Relaxed structures: amorphous In63Zn32Ga5 oxide

A learned potential made each cell by melting and quenching, and DFT then relaxed it at 0 K.

A cell of the glass, with its volume free (Ga2In28O59Zn14), relaxed in r2SCAN+rVV10:
103
Lattice="11.054 0 0 0 11.054 0 0 0 11.054" pbc="T T T"
In 3.648 0.059 0.229
O 6.548 3.241 0.223
In 1.183 8.966 0.23
In 10.684 0.502 0.327
O 8.66 6.062 0.311
In 6.887 1.256 0.427
O 10.179 9.415 0.375
O 5.696 6.116 0.649
Zn 6.018 9.072 0.572
In 3.677 6.83 0.734
O 1.531 6.917 0.737
O 3.423 4.3 0.94
O 4.047 9.069 1.001
O 0.941 2.318 1.098
O 1.747 10.898 1.105
Ga 10.815 3.754 1.215
In 7.885 4.389 1.246
O 9.217 2.875 1.614
Zn 8.679 7.214 1.828
O 4.409 1.403 1.855
O 7 8.199 1.97
O 10.56 0.255 2.401
O 7.152 0.607 2.36
O 10.952 4.869 2.635
Zn 3.945 3.468 2.676
In 1.467 1.239 2.828
In 0.835 6.707 2.775
O 3.825 6.998 2.816
O 1.336 8.73 2.781
O 7.725 5.498 2.981
In 5.839 6.532 3.026
In 3.418 9.148 3.111
Ga 5.475 0.688 3.198
In 9.018 1.355 3.221
O 9.868 7.591 3.254
Zn 7.251 9.44 3.388
In 10.587 9.551 3.522
O 5.36 9.935 3.676
O 5.284 4.485 3.839
O 2.576 2.786 3.884
O 10.888 2.203 4.112
O 2.544 10.964 4.107
O 8.689 10.324 4.211
O 7.872 2.375 4.511
In 0.121 4.267 4.673
In 7.415 4.338 4.706
O 1.186 6.068 4.7
O 6.836 7.52 4.721
O 5.263 1.449 4.86
Zn 8.836 7.023 4.935
O 3.551 8.574 5.149
In 3.258 1.457 5.404
O 0.014 10.346 5.429
O 9.255 5.123 5.525
Zn 2.575 6.961 5.635
Zn 4.636 4.076 5.68
In 5.515 8.799 5.798
Zn 1.905 9.841 5.783
In 0.063 1.364 6.029
In 6.948 1.466 6.145
O 9.692 8.042 6.305
In 9.03 9.977 6.344
O 3.419 5.414 6.444
O 6.88 10.276 6.45
O 6.451 3.756 6.455
O 0.428 3.352 6.58
O 9.136 1.101 6.694
O 1.901 0.566 6.838
O 3.718 2.774 6.954
O 1.906 8.339 7.051
Zn 2.039 4.111 7.295
Zn 0.147 7.671 7.383
In 9.65 5.031 7.664
O 5.107 7.794 7.657
O 0.519 5.756 7.767
O 4.553 10.576 7.909
Zn 4.464 1.492 8.256
O 6.526 1.51 8.283
In 4.24 5.916 8.254
Zn 6.84 3.524 8.37
In 3.405 8.879 8.408
O 8.745 10.174 8.493
O 8.742 3.473 8.634
O 8.653 6.661 8.617
In 6.542 10.238 8.652
Zn 1.798 0.517 8.776
In 9.2 1.418 8.772
O 2.696 4.566 9.112
O 5.793 4.936 9.202
O 0.145 1.192 9.444
O 0.251 7.975 9.431
O 3.261 7.131 9.702
In 9.291 8.527 9.689
O 3.255 1.615 9.83
In 1.17 6.088 9.76
O 2.374 9.993 9.801
In 7.085 6.457 9.963
O 7.062 8.559 10.016
In 2.147 3.201 10.626
O 0.329 4.376 10.633
O 5.709 10.837 10.643
O 8.719 0.896 10.696
Zn 5.025 4.323 10.973

A cell of the glass, with its volume free (Ga2In26O56Zn14), relaxed in r2SCAN+rVV10:
98
Lattice="10.7732 0 0 0 10.7732 0 0 0 10.7732" pbc="T T T"
In 5.314 1.26 0.182
In 0.821 3.831 0.172
O 10.543 8.266 0.159
O 9.668 3.226 0.627
O 5.097 9.994 0.629
O 8.185 10.657 0.806
In 10.159 10.103 1.265
In 8.756 4.934 1.433
Zn 3.474 9.057 1.423
O 8.094 7.168 1.581
Zn 0.542 7.255 1.632
O 6.668 4.674 1.716
Zn 3.513 3.574 1.765
O 10.728 5.444 1.841
O 1.685 3.078 1.929
O 3.914 5.518 1.88
O 4.639 1.938 2.033
In 5.96 6.648 1.992
O 2.259 10.238 2.337
Zn 6.981 10.625 2.254
Zn 1.418 1.298 2.493
O 4.471 7.923 2.723
O 10.244 8.666 2.801
O 10.358 0.813 2.875
In 5.967 3.305 3.134
O 1.663 7.09 3.201
Zn 3.845 0.545 3.25
O 7.361 1.762 3.272
Ga 8.56 7.931 3.36
O 8.867 4.461 3.573
O 5.52 10.504 3.582
In 9.316 2.402 3.749
In 3.387 6.031 3.835
Zn 1.706 8.909 3.805
O 7.993 9.689 3.768
O 3.945 3.826 3.932
In 0.13 5.391 3.925
O 6.921 7.116 3.995
O 2.436 1.361 4.34
Zn 9.784 10.295 4.306
In 5.217 8.616 4.56
Zn 2.2 3.233 4.789
O 0.146 3.268 4.88
O 9.607 6.835 4.894
In 6.971 0.487 5.038
O 6.288 4.218 5.023
O 1.834 5.242 5.117
O 3.215 9.336 5.121
In 7.881 5.474 5.239
O 0.494 9.566 5.292
O 8.968 1.101 5.494
O 4.372 6.803 5.55
Zn 4.769 3.283 5.746
In 1.924 0.184 5.937
O 5.832 1.731 6.334
O 5.958 9.805 6.252
O 8.788 9.236 6.536
In 10.488 8.009 6.567
Ga 10.366 3.061 6.672
O 3.101 3.329 6.726
O 8.668 3.934 6.753
Zn 3.3 8.383 6.854
O 7.271 6.414 7.042
O 0.483 1.433 7.128
In 1.937 5.228 7.214
In 5.252 5.894 7.268
O 1.655 7.363 7.303
In 9.559 0.141 7.425
Zn 4.834 0.329 7.365
Zn 7.197 2.744 7.447
In 7.086 8.447 7.36
O 2.952 10.52 7.677
O 0.215 4.344 7.864
O 4.917 7.983 7.937
O 5.883 4.038 8.196
Zn 9.2 5.242 8.246
O 0.347 9.676 8.31
O 8.448 1.537 8.411
O 9.853 7.101 8.433
O 3.571 5.446 8.465
In 3.791 3.16 8.734
In 1.432 0.654 9.031
O 4.686 1.277 9.033
In 1.054 7.8 9.338
O 7.262 8.805 9.387
O 1.958 2.568 9.633
In 5.186 8.582 9.896
O 8.28 5.419 10.047
In 8.633 7.542 10.244
In 6.343 4.471 10.269
O 1.402 5.777 10.28
O 3.003 8.139 10.449
In 8.775 1.599 10.477
O 10.772 0.672 10.581
O 4.314 3.875 10.648
In 3.459 5.96 10.612
O 5.555 6.61 10.627
O 6.925 2.504 10.741

A cell of the glass, with its volume free (Ga2In28O59Zn14), relaxed in r2SCAN+rVV10:
103
Lattice="10.965 0 0 0 10.965 0 0 0 10.965" pbc="T T T"
O 4.062 6.963 0.017
In 9.601 0.414 0.326
In 1.405 2.318 0.292
O 1.183 7.046 0.311
O 5.559 9.832 0.251
O 6.131 4.325 0.37
In 10.36 8.178 0.367
O 0.147 3.919 0.714
O 2.828 0.747 0.756
O 3.378 3.431 0.789
O 6.925 7.264 0.879
O 0.266 9.912 0.916
Zn 2.213 9.891 0.908
O 8.255 1.844 1.011
Ga 8.391 6.31 1.481
In 2.672 6.718 1.727
In 5.251 8.312 1.749
O 0.043 1.405 1.777
Zn 3.646 1.762 2.101
In 5.054 4.163 2.127
O 3.223 8.805 2.14
O 8.801 10.406 2.243
In 9.961 3.179 2.287
O 8.602 4.77 2.342
O 9.584 7.584 2.263
O 5.546 1.965 2.463
O 4.554 6.255 2.58
In 7.289 0.875 2.667
In 10.743 10.677 2.971
O 6.323 9.56 3.135
Zn 8.129 8.725 3.225
O 1.503 6.123 3.311
O 3.49 3.143 3.535
O 8.569 2.494 3.782
O 0.353 3.439 3.913
O 7.232 6.889 3.884
O 1.098 9.424 3.91
Zn 3.045 9.638 3.93
In 10.898 7.251 4.008
O 6.018 4.276 4.081
In 8.082 4.551 4.379
In 2.089 4.427 4.481
In 5.162 2.364 4.647
In 5.217 6.364 4.604
O 4.004 0.262 4.753
O 6.761 0.827 4.803
O 9.456 8.692 4.821
O 10.301 0.46 4.926
O 4.244 8.394 5.04
Zn 0.434 2.02 5.12
O 9.639 5.854 5.247
In 5.731 9.982 5.177
O 3.699 5.31 5.54
In 8.534 1.569 5.68
In 8.084 7.259 5.787
In 0.128 9.7 5.912
O 0.969 7.703 5.96
O 1.979 2.166 6.237
O 7.788 3.579 6.372
Zn 2.811 8.405 6.424
O 1.307 4.783 6.496
O 6.277 6.224 6.467
O 6.965 8.921 6.524
In 3.48 0.848 6.792
O 5.127 2.476 6.77
O 2.033 10.17 6.87
O 10.12 2.35 6.988
In 10.885 6.261 7.074
Zn 5.992 4.378 7.186
O 7.962 0.437 7.437
In 3.027 5.615 7.473
Zn 5.617 7.849 7.538
In 0.906 3.145 7.748
O 9.216 7.49 7.655
O 5.006 10.624 7.75
O 3.766 7.563 7.886
O 10.421 10.216 7.865
Zn 6.271 1.261 7.953
In 8.423 9.436 8.04
Ga 8.634 3.756 8.062
Zn 9.597 1.111 8.447
O 10.191 4.729 8.44
O 4.533 4.767 8.663
O 1.394 6.476 8.685
O 7.277 4.899 8.793
In 1.316 10.684 8.821
O 2.905 1.237 8.89
Zn 8.366 6.454 9.067
O 8.363 2.39 9.249
O 6.735 7.687 9.15
O 1.818 3.692 9.493
Zn 2.725 7.605 9.679
O 5.56 1.743 9.78
In 3.938 3.086 9.76
O 0.106 1.131 9.85
In 4.383 10.847 9.852
O 2.599 9.529 9.951
In 5.725 5.966 10.13
In 0.402 5.311 10.216
O 8.877 9.572 10.21
Zn 7.111 2.77 10.688
O 9.389 6.41 10.736
Zn 7.106 8.908 10.651

A cell of the glass, with its volume free (Ga3In27O58Zn13), relaxed in r2SCAN+rVV10:
101
Lattice="11.0502 0 0 0 11.0502 0 0 0 11.0502" pbc="T T T"
Zn 8.666 2.709 0.006
O 7.56 4.245 0.025
O 1.994 1.476 0.134
In 8.925 10.862 0.381
O 2.18 9.354 0.496
O 7.267 9.597 0.612
In 0.813 3.28 0.688
O 5.498 6.052 0.726
In 0.195 8.769 0.687
In 3.885 7.386 0.832
In 3.977 2.428 1.039
O 10.242 4.536 0.972
In 5.202 10.402 1.249
O 2.64 3.951 1.429
O 8.454 6.477 1.56
O 8.55 1.6 1.725
In 1.729 0.17 1.874
In 6.861 4.976 1.924
O 10.376 10.381 1.852
In 7.124 7.987 1.976
O 5.604 3.173 2.142
O 3.751 0.697 2.445
O 0.658 1.994 2.443
O 5.189 8.662 2.357
Ga 7.047 2.147 2.649
In 10.284 5.761 2.62
O 0.013 7.71 2.575
O 3.072 6.945 2.664
Zn 2.969 4.999 2.949
Zn 10 1.442 3.037
O 6.361 0.549 3.319
O 7.715 3.646 3.539
O 1.432 9.98 3.491
O 1.054 5.095 3.63
O 6.503 6.395 3.558
O 8.143 8.917 3.553
Zn 1.512 7.183 3.796
Zn 4.713 7.271 3.824
In 10.429 9.385 3.794
Zn 1.121 3.162 3.993
Ga 7.623 10.56 4.241
O 9.367 0.205 4.401
In 4.446 1.249 4.379
O 4.122 5.229 4.529
O 9.426 5.856 4.48
Zn 6.036 4.677 4.593
Zn 8.099 7.203 4.797
O 2.587 2.32 4.941
O 10.479 2.638 4.879
Zn 2.574 9.772 5.007
In 9.01 3.993 5.203
O 4.249 8.387 5.285
O 5.394 2.874 5.397
O 1.539 8.003 5.539
O 9.782 8.522 5.637
O 7.045 10.569 5.938
O 3.889 11.002 5.898
In 3.52 3.847 6.002
O 7.337 4.758 6.127
In 10.296 0.996 6.243
O 1.011 10.775 6.188
O 7.11 7.635 6.418
In 3.107 7.296 6.71
In 5.384 9.55 6.7
Zn 2.34 1.073 6.842
Zn 8.274 9.149 6.847
In 0.203 9.017 6.994
O 8.667 2.374 7.178
In 6.546 3.12 7.213
O 2.834 5.377 7.22
O 9.578 10.517 7.551
O 0.464 1.903 7.774
O 3.249 2.685 7.778
In 7.36 6.131 7.813
O 5.926 1.348 7.972
O 4.186 8.46 8.012
In 7.801 0.472 8.249
O 5.785 4.777 8.319
O 1.358 8.009 8.413
O 6.851 9.656 8.351
In 10.383 3.488 8.5
O 9.201 5.149 8.574
O 2.638 0.07 8.776
In 3.097 4.528 9.089
In 4.279 1.448 9.186
O 0.983 4.67 9.402
In 2.974 9.168 9.524
In 0.73 0.754 9.589
Ga 1.069 6.54 9.6
O 7.451 6.987 9.702
Zn 6.507 8.647 9.927
O 8.051 1.118 10.141
O 4.368 3.41 10.228
O 2.848 6.544 10.188
O 10.619 10.217 10.246
O 10.506 2.394 10.325
Zn 5.841 4.84 10.256
In 9.004 5.851 10.621
O 10.729 7.102 10.633
O 4.726 8.95 10.713
O 5.023 0.913 11.04

A cell of the glass, with its volume free (Ga2In26O56Zn14), relaxed in r2SCAN+rVV10:
98
Lattice="10.7894 0 0 0 10.7894 0 0 0 10.7894" pbc="T T T"
Zn 9.782 2.678 0.115
O 8.557 6.963 0.129
O 6.817 1.949 0.25
O 4.081 10.611 0.502
In 1.923 0.174 0.588
In 7.902 10.742 0.552
O 10.779 4.265 0.655
In 1.983 3.559 0.984
In 10.041 8.398 0.964
O 5.176 5.629 1.303
O 5.643 8.311 1.374
In 7.076 6.63 1.539
O 9.117 1.587 1.564
O 7.767 4.459 1.584
O 0.889 9.587 1.739
O 3.954 2.645 1.759
Zn 1.394 6.549 1.768
Zn 3.998 7.173 1.773
O 1.297 1.725 1.927
O 8.502 9.21 2.104
Zn 9.624 4.845 2.166
O 6.583 0.353 2.301
In 7.305 2.42 2.33
O 2.541 5.081 2.259
In 4.865 9.995 2.36
O 10.331 6.681 2.462
In 4.587 4.312 2.864
O 2.657 7.755 2.997
Zn 2.884 1.725 3.215
In 10.398 1.685 3.235
O 10.027 3.668 3.639
O 7.525 6.72 3.577
O 3.338 10.649 3.622
In 1.496 9.482 3.724
O 6.069 3.083 3.775
In 7.603 9.988 3.791
O 5.733 9.098 4.124
In 9.466 7.338 4.189
O 4.442 5.698 4.314
O 8.261 1.165 4.44
O 0.207 0.178 4.496
O 1.977 2.606 4.631
In 5.897 7.064 4.811
In 2.633 6.692 4.866
O 0.777 7.932 4.965
O 8.73 8.991 5.279
In 0.159 4.123 5.435
In 6.699 2.221 5.621
In 4.359 9.93 5.598
O 9.856 5.965 5.746
O 4.087 7.867 5.828
Zn 1.345 1.21 5.937
O 1.979 5.02 5.912
In 9.344 0.193 6.049
Zn 3.151 3.372 5.996
O 6.023 0.242 6.164
O 10.355 2.242 6.277
O 4.954 3.114 6.328
O 2.555 10.543 6.329
O 6.48 6.409 6.7
O 7.667 3.834 6.863
Zn 8.304 5.778 6.867
In 10.639 7.927 6.943
O 10.522 9.952 7.341
O 2.29 2.236 7.492
O 8.021 1.038 7.588
In 5.701 4.531 7.565
Zn 4.87 7.475 7.624
Zn 2.016 5.501 7.896
O 3.986 5.723 7.938
O 1.506 7.327 7.94
In 9.213 2.801 7.962
Ga 6.359 0.118 8.062
O 4.689 9.452 8.083
In 3.145 0.352 8.24
O 0.301 4.386 8.203
O 9.166 6.973 8.246
O 5.004 1.205 8.723
Ga 1.477 3 8.956
Zn 10.662 10.689 9.069
O 10.691 1.874 9.35
Zn 7.755 7.857 9.319
O 5.919 7.111 9.41
O 1.778 10.067 9.487
O 5.472 3.968 9.645
O 8.766 3.974 9.625
Zn 1.839 8.097 9.635
O 6.931 9.821 9.594
In 10.135 5.657 9.782
O 2.414 4.504 9.881
In 4.268 5.659 10.066
O 2.551 1.905 10.23
In 5.014 8.926 10.16
O 9.582 9.94 10.414
In 4.741 1.982 10.609
Zn 7.134 3.923 10.579
O 3.413 7.537 10.647
O 0.611 7.076 10.783
